Relaxed surfaces of Hf2TiC2 (Fddd)

Miller indices refer to the conventional cell with roughly a = 8.9 Å, b = 6.4 Å, c = 19.3 Å. A slab's termination, or an adsorbate's site, needn't be the most stable one. Unless it was free, the lattice is the bulk crystal's, which may come from another functional.

A (013) slab (40 C, 40 Hf and 20 Ti atoms), relaxed in r2SCAN+rVV10:
100
Lattice="8.8302 0 0 0 13.7577 0 0 0 24.4008" pbc="T T F"
C 4.418 3.412 7.541
C 2.205 10.29 7.541
C 2.267 1.161 7.612
C 6.614 1.165 7.582
Hf 6.588 3.426 7.59
C 6.639 5.761 7.634
C 0.009 8.044 7.582
C 4.356 8.04 7.612
Hf 0.035 10.305 7.59
C 8.814 12.639 7.634
Ti 4.456 1.32 7.73
Hf 2.246 3.328 7.688
Hf 4.431 5.762 7.706
Hf 8.825 5.858 7.699
Ti 2.167 8.199 7.73
Hf 4.377 10.206 7.688
Hf 2.192 12.641 7.706
Hf 6.628 12.737 7.699
Ti 8.818 1.023 7.801
Ti 6.635 7.902 7.801
Ti 6.624 5.854 9.822
Ti 8.829 12.733 9.822
Hf 2.199 1.114 9.863
Hf 6.625 1.094 9.928
C 8.826 1.125 9.901
C 2.224 3.445 9.907
Hf 4.44 3.506 9.942
C 0.009 5.734 9.885
C 4.434 5.725 9.898
Hf 4.424 7.993 9.863
C 6.627 8.004 9.901
Hf 8.828 7.973 9.928
C 4.398 10.324 9.907
Hf 2.182 10.385 9.942
C 2.189 12.604 9.898
C 6.614 12.613 9.885
Hf 0.013 3.44 9.961
Ti 2.223 5.599 9.991
Hf 6.609 10.319 9.961
Ti 4.4 12.478 9.991
Ti 2.22 3.533 12.052
Hf 0.015 5.704 12.101
Ti 4.403 10.412 12.052
Hf 6.608 12.583 12.101
C 6.627 1.158 12.241
Hf 8.826 1.216 12.215
C 0.007 3.435 12.195
C 4.422 3.417 12.206
Hf 4.41 5.636 12.186
C 2.212 5.693 12.16
C 8.826 8.037 12.241
Hf 6.627 8.095 12.215
C 2.201 10.295 12.206
C 6.616 10.314 12.195
Hf 2.212 12.514 12.186
C 4.411 12.572 12.16
Hf 4.43 1.147 12.299
Ti 6.635 3.318 12.349
Hf 2.193 8.026 12.299
Ti 8.818 10.197 12.349
Ti 6.638 1.253 14.41
Hf 4.428 3.412 14.44
Ti 8.815 8.131 14.41
Hf 2.194 10.29 14.44
C 0.019 1.127 14.503
C 4.424 1.118 14.515
Hf 0.025 3.346 14.459
C 6.639 3.406 14.494
C 4.411 5.726 14.5
Hf 6.614 5.737 14.538
Hf 2.21 5.757 14.472
C 2.199 7.996 14.515
C 6.604 8.006 14.503
Hf 6.597 10.224 14.459
C 8.814 10.285 14.494
Hf 0.009 12.616 14.538
C 2.212 12.605 14.5
Hf 4.413 12.636 14.472
Ti 2.209 0.998 14.579
Ti 4.413 7.877 14.579
Ti 4.403 5.829 16.6
Ti 2.22 12.708 16.6
Hf 4.41 0.994 16.702
Hf 0.016 1.089 16.695
Hf 6.661 3.524 16.713
Ti 0.041 5.532 16.671
Hf 2.213 7.872 16.702
Hf 6.607 7.968 16.695
Hf 8.792 10.403 16.713
Ti 6.582 12.411 16.671
C 2.224 1.091 16.767
Hf 2.172 3.425 16.811
C 2.199 5.687 16.819
C 6.682 5.691 16.788
C 4.399 7.97 16.767
Hf 4.45 10.304 16.811
C 4.424 12.566 16.819
C 8.771 12.57 16.788
C 0.003 3.44 16.86
C 6.62 10.319 16.86

A (100) slab (24 C, 24 Hf and 12 Ti atoms), relaxed in r2SCAN+rVV10:
60
Lattice="6.4983 0 0 -3.2491 9.7089 0 0 0 26.0522" pbc="T T F"
C -0.009 1.547 7.46
Hf 1.569 3.28 7.549
C -0.023 4.853 7.471
C 3.272 4.856 7.471
Hf 1.68 6.429 7.549
C 3.258 8.162 7.46
Ti 5.072 0.038 7.637
Hf 4.936 3.306 7.585
Hf -1.687 6.403 7.585
Ti -1.823 9.671 7.637
C 4.881 0.01 9.732
Hf 0.04 1.571 9.745
Hf 3.193 1.555 9.719
C 1.623 3.279 9.705
Ti 0.162 4.847 9.738
Ti 3.088 4.861 9.738
C 1.626 6.43 9.705
Hf 3.209 8.138 9.745
Hf 0.057 8.154 9.719
C -1.632 9.699 9.732
Ti 1.788 0.002 11.923
C 3.254 1.585 11.926
Hf 1.674 3.298 11.921
Hf 4.826 3.297 11.934
C -0.002 4.848 11.92
C 3.251 4.861 11.92
Hf -1.577 6.411 11.934
Hf 1.576 6.411 11.921
C -0.005 8.124 11.926
Ti 1.461 9.707 11.923
C 1.627 0.006 14.132
Hf -0.049 1.557 14.131
Hf 3.296 1.557 14.118
C 4.869 3.269 14.126
Ti -0.163 4.852 14.129
Ti 3.412 4.857 14.129
C -1.62 6.439 14.126
Hf -0.047 8.152 14.118
Hf 3.298 8.152 14.131
C 1.622 9.702 14.132
Ti 1.463 0.007 16.314
C 0.001 1.576 16.347
Hf 1.585 3.284 16.307
Hf 4.93 3.299 16.333
C 3.242 4.844 16.32
C 0.007 4.865 16.32
Hf -1.681 6.41 16.333
Hf 1.665 6.425 16.307
C 3.248 8.133 16.347
Ti 1.786 9.702 16.314
Ti 3.051 4.816 18.416
Ti 0.198 4.893 18.416
Hf 3.187 1.548 18.468
Hf 0.055 1.575 18.504
Hf 3.194 8.134 18.504
Hf 0.062 8.16 18.468
C 1.647 0.001 18.581
C 1.633 3.308 18.592
C 1.616 6.401 18.592
C 1.602 9.708 18.581

A (111) slab (24 C, 24 Hf and 12 Ti atoms), relaxed in r2SCAN+rVV10 with the first 24 atoms held:
60
Lattice="5.4818 0 0 -1.9258 10.0554 0 0 0 30.0331" pbc="T T F"
Hf 0.929 2.852 11.989
C 2.741 9.371 12.426
Ti 3.8 4.313 12.553
Hf 0.985 5.839 12.873
C 4.667 2.479 13.279
Hf 3.726 7.52 13.327
C 1.926 4.003 13.69
Ti 1.059 9 13.817
Hf 0.114 0.49 14.063
C -0.815 5.533 14.102
C 1.926 7.167 14.542
Hf 2.923 2.154 14.582
Ti 0.052 3.7 14.828
C -0.815 8.697 14.955
Hf 2.866 5.18 15.318
C 3.852 0.165 15.365
Hf 0.125 6.861 15.771
Ti 2.792 8.387 16.091
C 3.852 3.329 16.218
Hf 0.182 9.847 16.655
Hf 4.78 1.49 17.043
C 1.111 8.009 17.48
Ti 2.17 2.951 17.607
Hf -0.645 4.477 17.927
Ti -0.177 5.587 7.65
Hf 2.687 7.259 7.912
C 0.696 3.906 8.297
Hf -0.099 8.805 8.253
C 3.57 5.417 8.685
Ti 4.529 0.289 8.818
Hf 1.637 1.921 8.891
C 0.828 6.878 8.997
C 3.553 8.526 9.47
Hf 4.481 3.532 9.581
Ti 1.675 5.04 9.738
C 2.713 0.025 9.853
C -0.015 1.534 10.265
Hf -0.973 6.568 10.34
Hf 1.735 8.23 10.738
Ti -1.058 9.759 10.988
C -0.009 4.679 11.182
Hf 3.725 1.152 11.601
C 3.027 1.118 18.316
Hf 2.09 6.165 18.404
C 0.308 2.655 18.773
Ti -0.574 7.665 18.836
Hf 2.03 9.189 19.131
C 3.02 4.163 19.175
Hf 1.274 0.8 19.611
C 0.274 5.809 19.602
Ti 3.888 2.306 19.841
C 3.052 7.321 20.038
Hf 1.27 3.79 20.395
C 0.241 8.904 20.475
Hf 4.011 5.481 20.838
C 2.331 1.918 21.184
Ti 1.091 7.052 21.168
Hf -1.515 8.407 21.701
Hf 3.096 0.166 21.967
C -0.493 6.717 22.307

A (001) slab (16 C, 16 Hf and 8 Ti atoms), relaxed in r2SCAN+rVV10:
40
Lattice="5.4818 0 0 -1.6302 5.2338 0 0 0 32.7257" pbc="T T F"
Hf 0.897 1.353 7.576
C -0.815 2.617 7.64
Hf 2.954 3.881 7.576
C 0 0 9.017
C 1.926 2.617 9.004
Ti 3.776 1.442 9.12
Ti 0.076 3.792 9.12
Hf 0.934 1.275 10.649
Hf 2.917 3.958 10.649
C -0.815 2.617 10.674
C 0 0 12.354
Hf 3.735 1.346 12.374
Hf 0.117 3.888 12.374
C 2.741 0 13.933
Ti 0.865 1.174 13.93
C -0.815 2.617 13.941
Ti 2.986 4.059 13.93
C 0 0 15.514
Hf 3.681 1.266 15.492
Hf 0.17 3.968 15.492
C 2.741 0 17.211
Hf 0.94 1.266 17.234
Hf 2.911 3.968 17.234
C 0 0 18.793
Ti 3.606 1.174 18.796
C 1.926 2.617 18.785
Ti 0.246 4.059 18.796
C 2.741 0 20.372
Hf 0.994 1.346 20.351
Hf 2.858 3.888 20.351
Hf 3.675 1.275 22.077
C 1.926 2.617 22.051
Hf 0.176 3.958 22.077
Ti 1.035 1.442 23.606
Ti 2.817 3.792 23.606
C 2.741 0 23.709
C -0.815 2.617 23.722
C 1.926 2.617 25.086
Hf 3.638 1.353 25.15
Hf 0.213 3.881 25.15

A (110) slab (32 C, 32 Hf and 16 Ti atoms), relaxed in r2SCAN+rVV10 with the first 28 atoms held:
80
Lattice="5.4818 0 0 0 19.4177 0 0 0 25.459" pbc="T T F"
C 4.667 3.273 11.459
C 1.926 4.851 11.459
C 4.667 6.436 11.459
C 1.926 8.128 11.459
C 4.667 9.713 11.459
C 1.926 11.29 11.459
C 1.926 14.567 11.459
C 4.667 19.414 11.459
Ti 0.052 4.854 12.637
Ti 2.792 9.709 12.637
Hf 0.114 1.557 12.734
Hf 2.866 6.411 12.725
Hf 0.125 8.152 12.725
Hf 2.855 13.007 12.734
Hf 2.923 3.298 12.802
Hf 0.182 11.266 12.802
Hf 2.911 16.12 12.81
Hf 0.17 17.861 12.81
Ti 2.985 0 12.899
Ti 0.244 14.563 12.899
C 1.111 0.004 14.076
C 3.852 1.581 14.076
C 3.852 4.858 14.076
C 1.111 9.705 14.076
C 1.111 12.982 14.076
C 3.852 14.56 14.076
C 1.111 16.145 14.076
C 3.852 17.837 14.076
Hf 1.807 1.424 7.508
Hf 4.547 13.14 7.508
Hf 4.567 16.183 7.604
Hf 1.827 17.798 7.604
Ti 4.569 0.059 7.724
Hf 4.487 3.261 7.737
Hf 1.746 11.302 7.737
Ti 1.829 14.504 7.724
C 0.045 1.637 8.798
C 2.786 12.926 8.798
C 5.469 14.569 8.846
C 2.744 16.15 8.818
C 0.004 17.831 8.818
C 2.728 19.412 8.846
C 5.368 4.757 8.909
C 2.627 9.806 8.909
Ti 0.856 0.001 10.012
Ti 3.597 14.562 10.012
Hf 0.947 3.294 10.116
Hf 3.688 11.269 10.116
Hf 0.942 16.118 10.128
Hf 3.683 17.863 10.128
Hf 3.736 1.56 10.195
Hf 0.937 6.384 10.177
Hf 3.678 8.179 10.177
Hf 0.996 13.003 10.195
Ti 3.807 4.825 10.317
Ti 1.066 9.739 10.317
Ti 1.958 14.576 15.238
Ti 4.699 19.405 15.238
Hf 4.809 3.338 15.315
Hf 4.796 6.458 15.346
Hf 2.055 8.106 15.346
Hf 2.068 11.225 15.315
Hf 4.82 16.115 15.349
Hf 2.079 17.866 15.349
Ti 2.138 4.85 15.534
Ti 4.878 9.713 15.534
Hf 2.226 1.56 15.576
Hf 4.967 13.003 15.576
C 0.422 14.645 16.464
C 3.163 19.336 16.464
C 3.103 3.436 16.632
C 0.362 11.127 16.632
C 0.233 4.924 16.673
C 2.973 6.421 16.709
C 0.232 8.142 16.709
C 2.974 9.639 16.673
Ti 3.978 4.833 17.704
Ti 1.237 9.731 17.704
Hf 1.111 6.519 17.887
Hf 3.852 8.044 17.887

A (101) slab (24 C, 24 Hf and 12 Ti atoms), relaxed in r2SCAN+rVV10:
60
Lattice="6.4983 0 0 0 10.6656 0 0 0 28.3663" pbc="T T F"
C 1.695 6.061 7.702
Ti 0.258 7.222 8.281
Ti 3.095 7.258 8.348
C 1.657 8.636 8.835
Hf 1.664 4.887 9.464
Hf 4.883 4.859 9.52
Hf 0.066 10.11 9.578
Hf 3.213 10.109 9.636
C 4.865 0.899 10.097
C 1.66 0.848 10.177
C 0.03 6.232 10.168
C 3.265 6.237 10.185
Hf 3.293 2.283 10.735
Hf 6.465 2.285 10.78
Hf 4.95 7.668 10.842
Hf 1.601 7.673 10.924
C 4.876 3.883 11.442
C 0.006 9.234 11.548
Ti 3.419 5.316 12.153
Ti 6.34 5.332 12.176
Ti 1.47 10.656 12.221
Ti 5.036 10.662 12.221
C 6.494 1.444 12.815
C 4.874 6.772 12.838
Hf 1.582 2.983 13.524
Hf 4.918 3 13.478
Hf 3.3 8.345 13.56
Hf 6.447 8.34 13.574
C 0 4.417 14.152
C 3.251 4.397 14.161
C 1.625 9.754 14.214
C 4.872 9.774 14.205
Hf 0.043 0.522 14.842
Hf 1.676 5.831 14.792
Hf 4.823 5.826 14.806
Hf 3.205 0.505 14.888
C 3.249 7.399 15.528
C 1.629 2.061 15.551
Ti 0.155 3.515 16.145
Ti 3.087 3.509 16.146
Ti 1.782 8.839 16.19
Ti 4.704 8.854 16.214
C 1.618 4.937 16.818
C 3.247 10.288 16.924
Hf 0.023 6.498 17.442
Hf 3.173 6.503 17.524
Hf 1.658 1.22 17.587
Hf 4.83 1.222 17.632
C 6.463 2.657 18.189
C 1.594 7.939 18.198
C 4.858 7.934 18.182
C 3.258 2.606 18.269
Hf 4.91 4.061 18.73
Hf 1.559 4.06 18.788
Hf 3.239 9.312 18.847
Hf 6.459 9.284 18.902
C 6.466 5.535 19.532
Ti 5.028 6.912 20.018
Ti 1.367 6.949 20.085
C 6.427 8.11 20.664

A (117) slab (40 C, 40 Hf and 20 Ti atoms), relaxed in r2SCAN+rVV10:
100
Lattice="5.4818 0 0 -2.517 20.7321 0 0 0 26.9023" pbc="T T F"
Hf 1.697 0.506 7.608
C 0.988 13.77 7.771
Ti 2.486 3.565 7.898
Hf 3.324 6.577 7.895
Hf 4.236 9.602 8.158
C 2.973 20.146 8.214
C 0.852 2.343 8.263
Ti -0.574 12.804 8.337
C 1.641 5.357 8.383
Hf 0.375 15.611 8.446
C 2.482 8.449 8.639
Hf 1.292 18.913 8.741
C 3.285 11.416 8.816
Ti 4.607 1.106 9.008
C -1.41 14.553 9.038
Hf -0.092 4.166 9.091
Hf 0.705 7.275 9.31
Hf 2.252 13.371 9.421
C 0.214 20.708 9.425
Ti 1.658 10.204 9.526
Hf 3.148 16.463 9.913
C -0.284 9.205 10.049
Ti -1.621 19.741 10.075
Hf 1.76 1.931 10.323
C 1.345 15.326 10.457
Hf 2.591 5.042 10.552
Ti 3.322 8.133 10.675
C 2.161 18.433 10.65
C -0.012 0.758 10.924
Hf -1.222 11.052 10.866
C 0.807 3.863 11.16
Hf -0.467 14.228 11.153
C 1.621 6.9 11.319
Ti 0.459 17.133 11.333
C 2.453 9.942 11.473
Hf 1.206 20.286 11.509
Hf 4.55 2.681 11.816
C -1.43 16.095 11.885
Ti -0.041 5.638 11.994
Hf 0.643 8.811 12.032
Hf 1.522 11.865 12.378
Ti 2.197 15.06 12.429
C 3.555 4.597 12.558
Hf 3.075 18.022 12.645
Hf 0.928 0.423 13.008
C -0.285 10.731 12.955
Ti 1.674 3.556 13.102
C 0.529 13.778 13.108
Hf 2.609 6.447 13.329
C 1.33 16.857 13.289
Hf 3.393 9.622 13.574
C 2.154 19.944 13.613
C -0.01 2.29 13.794
Ti -1.154 12.513 13.8
C 0.805 5.337 13.948
Hf -0.409 15.645 13.895
C 2.446 11.472 14.345
Hf 0.409 18.779 14.257
Ti 3.805 1.009 14.473
Hf 4.479 4.204 14.525
Hf -0.124 7.257 14.871
Ti 0.561 10.431 14.908
C -0.567 20.706 15.017
Hf 1.452 13.387 15.087
C 3.548 6.127 15.429
Hf 2.278 16.515 15.393
C -1.101 9.169 15.584
Ti 3.025 19.667 15.569
Hf 0.987 1.84 15.749
C -0.288 12.206 15.742
Hf 1.742 5.017 16.036
C 0.532 15.311 15.978
Ti 2.679 7.936 16.227
C 1.323 18.368 16.252
C 4.657 0.743 16.445
Hf 3.41 11.027 16.35
Hf -1.241 14.138 16.579
Ti -0.377 17.06 16.827
C 0.804 6.863 16.854
Hf 0.337 20.338 16.99
Ti 4.344 5.865 17.377
Hf 3.749 2.698 17.481
C 3.27 16.093 17.477
Hf -0.186 8.794 17.592
Hf 0.612 11.903 17.812
C 1.929 1.516 17.864
Ti 1.395 14.963 17.894
C 2.717 4.653 18.087
Hf 2.192 17.888 18.162
C 3.52 7.619 18.263
Hf 0.144 0.458 18.456
C -1.122 10.711 18.519
Ti 1.093 3.265 18.565
C -0.333 13.726 18.64
Hf 1.765 6.467 18.745
C 0.511 16.655 18.688
Hf 2.677 9.492 19.008
Ti 3.516 12.504 19.004
C 5.013 2.299 19.132
Hf -1.178 15.563 19.294

A (111) slab (24 C, 24 Hf and 12 Ti atoms), relaxed in r2SCAN+rVV10:
60
Lattice="5.4818 0 0 -1.9258 10.0554 0 0 0 29.773" pbc="T T F"
Hf 2.589 4.262 7.66
C 0.732 0.555 8.146
Ti 0.022 5.704 8.178
Hf 2.659 7.222 8.418
C 0.896 3.936 8.836
Hf -0.136 8.873 8.817
C 3.599 5.361 9.193
Ti 4.653 0.291 9.312
Hf 1.702 1.836 9.496
C 0.865 6.904 9.635
Hf 4.592 3.513 10.074
C 3.584 8.503 10.071
Ti 1.731 5.096 10.418
C 2.726 0.004 10.451
C 0.011 1.521 10.857
Hf -0.96 6.535 10.868
Hf 1.763 8.224 11.283
Ti -1.058 9.73 11.629
C 0.014 4.674 11.741
Hf 3.738 1.161 12.146
Hf 0.935 2.844 12.562
C 2.737 9.379 12.99
Ti 3.806 4.304 13.108
Hf 0.984 5.839 13.439
C 4.671 2.475 13.841
Hf 3.725 7.519 13.895
C 1.929 4.002 14.253
Ti 1.057 9.005 14.378
Hf 0.111 0.493 14.63
C -0.814 5.529 14.672
Hf 2.925 2.151 15.143
C 1.925 7.17 15.101
Ti 0.054 3.694 15.395
C -0.819 8.697 15.52
C 3.848 0.169 15.932
Hf 2.867 5.18 15.878
Hf 0.127 6.86 16.334
Ti 2.786 8.395 16.665
C 3.855 3.321 16.783
Hf 0.176 9.855 17.211
Hf 4.78 1.483 17.627
C 1.097 8.025 18.032
Ti 2.168 2.97 18.144
Hf -0.652 4.475 18.49
C 3.026 1.123 18.916
Hf 2.07 6.165 18.905
C 0.31 2.64 19.322
Ti -0.62 7.603 19.355
C 3.008 4.196 19.702
Hf 2 9.186 19.699
C 0.246 5.795 20.138
Hf 1.335 0.808 20.277
Ti 3.865 2.353 20.461
C 2.993 7.338 20.58
C 0.215 8.763 20.937
Hf 1.247 3.826 20.956
Hf 3.934 5.478 21.355
C 2.304 2.089 21.627
Ti 1.089 6.995 21.595
Hf -1.478 8.437 22.113

A (311) slab (32 C, 32 Hf and 16 Ti atoms), relaxed in r2SCAN+rVV10:
80
Lattice="10.2381 0 0 3.0934 10.2438 0 0 0 26.1552" pbc="T T F"
Ti 5.556 0.094 7.655
C 6.865 9.48 7.993
Hf 11.78 9.639 7.971
C 6.525 4.041 8.273
C 9.731 8.759 8.328
Hf 4.68 8.866 8.367
Hf 4.698 3.168 8.583
C 2.581 7.885 8.736
Hf 7.616 2.288 8.938
Ti 7.831 7.978 8.939
Hf 10.866 7.056 9.342
C 5.629 1.361 9.37
Ti 0.477 1.226 9.544
C 8.75 0.437 9.85
Hf 3.49 6.12 9.763
Hf 3.632 0.388 9.902
C 11.783 5.161 10.034
Ti 6.601 4.958 10.056
C 4.603 9.801 10.29
Hf 9.73 9.84 10.372
C 4.625 4.182 10.458
Hf 9.761 4.198 10.536
Ti 12.871 8.989 10.724
C 7.715 8.865 10.819
C 7.654 3.267 10.915
Hf 2.503 3.362 10.912
Hf 5.714 7.96 11.224
Ti 5.681 2.442 11.368
C 10.759 2.356 11.356
Hf 8.639 6.979 11.693
Hf 8.779 1.442 11.835
C 6.649 6.071 12.104
Ti 11.765 5.96 12.158
Hf 1.465 0.471 12.329
Hf 4.655 5.069 12.5
C 9.776 5.128 12.491
Ti 7.64 9.671 12.847
C 12.814 9.822 12.77
C 2.538 4.231 12.925
Hf 7.627 4.253 12.886
C 5.675 8.867 13.23
Ti 10.811 3.428 13.308
Hf 10.823 8.845 13.269
C 5.637 3.276 13.385
Hf 3.558 8.03 13.655
C 8.674 7.97 13.664
Hf 3.654 2.383 13.827
Ti 6.685 7.139 13.997
C 11.801 7.027 14.052
Hf 6.578 1.413 14.321
Hf 9.811 6.119 14.462
Ti 9.676 0.413 14.787
C 4.598 0.499 14.799
Hf 2.498 5.138 14.931
Hf 5.709 9.737 15.243
C 10.796 9.831 15.24
C 10.735 4.234 15.336
Ti 5.58 4.109 15.431
Hf 8.689 8.9 15.619
C 3.587 8.916 15.698
Hf 8.72 3.259 15.783
C 3.609 3.297 15.865
C 6.667 7.937 16.121
Ti 11.85 8.14 16.099
C 6.607 2.417 16.305
Hf 1.487 2.467 16.253
Hf 4.722 6.978 16.393
Ti 4.642 1.628 16.611
C 9.729 1.494 16.785
Hf 7.585 6.042 16.813
Hf 7.741 0.566 17.218
Ti 10.619 5.12 17.216
C 5.632 5.214 17.419
Hf 3.514 9.93 17.573
Hf 3.532 4.232 17.788
C 8.719 4.339 17.827
C 11.925 9.057 17.883
Hf 6.67 3.459 18.184
C 1.348 3.619 18.162
Ti 9.801 2.76 18.501

A (311) slab (32 C, 32 Hf and 16 Ti atoms), relaxed in r2SCAN+rVV10 with the first 30 atoms held:
80
Lattice="10.2381 0 0 3.0934 10.2438 0 0 0 26.2221" pbc="T T F"
Hf 5.72 7.953 11.192
C 10.757 2.341 11.418
Ti 5.686 2.481 11.351
Hf 8.643 6.98 11.657
Hf 8.777 1.435 11.843
Ti 11.733 5.934 12.148
C 6.662 6.074 12.081
Hf 1.461 0.462 12.308
Hf 4.659 5.085 12.546
C 9.77 5.136 12.529
C 12.812 9.806 12.745
Ti 7.645 9.666 12.812
Hf 7.642 4.275 12.933
C 2.531 4.23 12.962
Hf 10.809 8.823 13.223
C 5.682 8.868 13.193
Ti 10.805 3.432 13.343
C 5.638 3.292 13.41
Hf 3.554 8.013 13.61
C 8.681 7.962 13.626
Hf 3.658 2.393 13.848
Ti 6.717 7.164 14.007
C 11.788 7.024 14.074
Hf 6.58 1.42 14.312
Hf 9.808 6.118 14.499
C 4.6 0.514 14.737
Ti 9.671 0.374 14.804
Hf 2.492 5.145 14.963
Hf 5.69 9.768 15.202
C 10.801 9.819 15.185
Ti 5.558 0.123 7.647
C 6.852 9.513 7.978
Hf 11.766 9.64 7.958
C 9.717 8.757 8.311
Hf 4.668 8.861 8.342
Hf 4.691 3.143 8.636
C 2.574 7.882 8.725
Ti 7.815 7.983 8.903
Hf 7.622 2.223 8.998
Hf 10.857 7.04 9.307
C 5.619 1.361 9.398
Ti 0.466 1.239 9.551
C 8.734 0.454 9.842
Hf 3.488 6.116 9.765
Hf 3.626 0.389 9.893
C 11.776 5.15 10.051
Ti 6.582 5.032 10.214
C 4.596 9.8 10.263
Hf 9.724 9.828 10.351
C 4.631 4.203 10.463
Hf 9.761 4.182 10.567
Ti 12.858 8.993 10.701
C 7.716 8.858 10.797
C 7.652 3.294 10.912
Hf 2.516 3.359 10.939
Ti 5.598 4.125 15.403
C 10.743 4.234 15.374
Hf 8.679 8.923 15.575
C 3.582 8.904 15.675
Hf 8.738 3.268 15.805
C 3.617 3.322 15.882
C 6.667 7.947 16.101
Ti 11.839 8.125 16.079
C 6.636 2.439 16.274
Hf 1.503 2.473 16.28
Hf 4.724 6.995 16.4
Ti 4.671 1.669 16.687
C 9.732 1.481 16.798
Hf 7.598 6.074 16.862
Hf 7.741 0.564 17.178
Ti 10.626 5.141 17.248
C 5.648 5.238 17.408
Hf 3.499 9.904 17.563
C 8.763 4.355 17.844
Hf 3.595 4.164 17.897
C 11.9 9.057 17.873
Hf 6.633 3.448 18.206
C 1.317 3.631 18.172
C 4.725 2.519 18.476
Ti 9.813 2.764 18.522

A (110) slab (32 C, 32 Hf and 16 Ti atoms), relaxed in r2SCAN+rVV10:
80
Lattice="5.4818 0 0 0 19.4177 0 0 0 28.0845" pbc="T T F"
C 0.022 4.788 7.804
Hf 1.03 6.396 8.846
Hf 0.96 3.326 8.874
Hf 3.801 8.112 8.904
Hf 3.725 11.165 8.936
Ti 3.946 4.876 9.004
Ti 1.166 9.631 9.058
C 1.979 4.823 10.089
C 4.741 9.704 10.123
C 4.763 3.299 10.161
C 4.746 6.454 10.157
C 2.013 8.094 10.158
C 2.029 11.168 10.151
C 1.822 14.611 10.339
Hf 2.806 13.036 11.325
Hf 0.108 1.565 11.391
Ti 0.105 4.891 11.41
Hf 2.914 6.404 11.42
Hf 0.192 8.13 11.44
Ti 2.869 9.647 11.388
Hf 2.873 16.132 11.422
Hf 2.968 3.291 11.45
Hf 0.241 11.253 11.462
Ti 0.265 14.565 11.533
Hf 0.178 17.835 11.466
Ti 2.927 0.036 11.601
C 3.854 1.582 12.707
C 1.116 12.983 12.72
C 3.82 14.57 12.697
C 1.103 16.181 12.715
C 3.856 17.852 12.684
C 1.104 19.41 12.7
C 3.876 4.84 12.75
C 1.151 9.71 12.775
Ti 4.711 0.002 13.901
Ti 1.952 14.577 13.936
Hf 4.79 3.28 14.025
Hf 4.833 13.002 14.032
Hf 4.767 16.127 13.967
Hf 2.054 17.865 13.99
Hf 2.098 1.574 14.059
Hf 4.834 6.407 14.095
Hf 2.121 8.145 14.118
Ti 4.937 9.695 14.148
Hf 2.055 11.27 14.052
Ti 2.177 4.852 14.184
C 3.012 0.015 15.334
C 0.256 14.562 15.309
C 3.034 3.272 15.378
C 0.302 4.862 15.384
C 3.032 6.421 15.4
C 0.304 8.091 15.369
C 3.068 9.702 15.388
C 0.291 11.289 15.364
Ti 3.961 4.819 16.483
Hf 3.92 1.564 16.634
Hf 1.228 6.437 16.619
Ti 1.142 9.707 16.551
Hf 1.165 13.019 16.623
Hf 1.215 16.142 16.644
Hf 1.299 3.289 16.694
Hf 4.015 8.14 16.662
Ti 4.019 14.625 16.697
Hf 3.974 17.868 16.665
Ti 1.302 19.382 16.675
Hf 4.082 11.236 16.76
C 5.066 9.661 17.745
C 2.125 1.555 17.924
C 4.859 13.105 17.934
C 4.875 16.178 17.926
C 2.142 17.819 17.928
C 4.91 0.032 17.995
C 2.147 14.568 17.962
Ti 0.241 14.641 19.027
Hf 3.163 13.107 19.148
Ti 2.942 19.396 19.081
Hf 0.446 1.528 19.211
Hf 3.087 16.16 19.18
Hf 0.376 17.876 19.239
C 1.384 0.067 20.28

A (201) slab (40 C, 40 Hf and 20 Ti atoms), relaxed in r2SCAN+rVV10:
100
Lattice="6.4983 0 0 -3.2491 19.9133 0 0 0 25.3911" pbc="T T F"
C -1.557 14.561 7.505
Hf 4.845 4.336 7.571
Hf 1.628 4.354 7.716
C -0.006 5.797 7.868
C 3.221 5.797 7.872
Ti -0.162 15.823 7.946
Ti 3.504 15.762 7.917
C -1.594 17.271 8.193
Hf 4.91 7.321 8.321
Hf 1.555 7.278 8.395
C 0.007 8.954 8.604
Hf 3.319 18.861 8.623
Hf -0.035 18.863 8.71
C 1.657 0.444 8.948
C 4.863 0.474 8.875
Ti 1.451 10.35 9.086
Ti -1.419 10.411 9.088
Hf 3.295 1.966 9.197
C 0.037 11.877 9.249
Hf -0.044 1.981 9.253
Hf -1.537 13.614 9.421
C 4.856 3.677 9.607
Hf 1.601 13.572 9.627
C 0.017 15.125 9.944
C 3.296 15.123 9.93
Ti 3.396 5.22 10.053
Ti -0.178 5.259 10.071
Hf 1.709 16.658 10.304
C 4.861 6.783 10.409
Hf -1.637 16.689 10.403
C 3.259 18.37 10.713
Hf 3.303 8.442 10.809
Hf -0.044 8.422 10.851
Ti 1.469 0.009 11.106
Ti 5.041 0.011 11.106
C -1.618 9.978 11.137
C 1.615 9.951 11.151
C -0.007 1.552 11.413
Hf 0.042 11.493 11.451
Hf 3.205 11.473 11.453
Hf 1.577 3.205 11.803
Hf 4.915 3.206 11.779
C 1.634 13.151 11.752
Ti 0.174 14.678 12.097
Ti 3.101 14.667 12.103
C -0.005 4.736 12.167
C 3.239 4.72 12.172
Hf 4.813 6.244 12.546
Hf 1.67 6.255 12.532
C 1.635 16.227 12.45
Hf 0.06 17.914 12.846
C 3.239 7.931 12.941
Hf 3.204 17.902 12.859
C -1.62 19.421 13.224
C 1.634 19.438 13.219
Ti 1.772 9.49 13.289
Ti 4.7 9.479 13.294
Hf 0.047 1.039 13.589
Hf 3.208 1.038 13.612
C 3.239 11.006 13.639
Hf -1.666 12.664 13.94
Hf 1.669 12.685 13.938
C 1.632 2.692 13.979
C 3.258 14.207 14.24
Ti 0.156 4.235 14.285
Ti 3.082 4.233 14.285
C -0.007 14.18 14.254
Hf -1.581 15.735 14.541
Hf 1.571 15.715 14.582
C 1.615 5.788 14.678
Hf 0.013 7.468 14.988
C 0.013 17.375 14.983
Hf 3.164 7.5 15.087
Ti -1.446 18.899 15.321
Ti 1.477 18.938 15.338
C 4.857 9.032 15.447
C 1.577 9.034 15.461
C 3.267 0.567 15.784
Hf 3.273 10.586 15.764
Hf -0.088 10.544 15.971
Hf 1.669 2.263 16.138
C -1.662 12.28 16.143
Hf 4.828 2.278 16.194
Ti -0.205 13.746 16.303
Ti 3.423 13.808 16.305
C -0.032 3.8 16.443
C 3.26 3.771 16.516
Hf 4.909 5.295 16.681
Hf 1.554 5.297 16.768
C -1.632 15.204 16.787
Hf 3.319 16.88 16.996
Hf -0.036 16.836 17.07
C -0.031 6.887 17.198
Ti 5.036 8.335 17.445
Ti 1.369 8.396 17.475
C -1.618 18.36 17.523
C 1.652 18.361 17.519
Hf 3.245 19.804 17.675
Hf 0.029 19.822 17.82
C -0.068 9.597 17.886
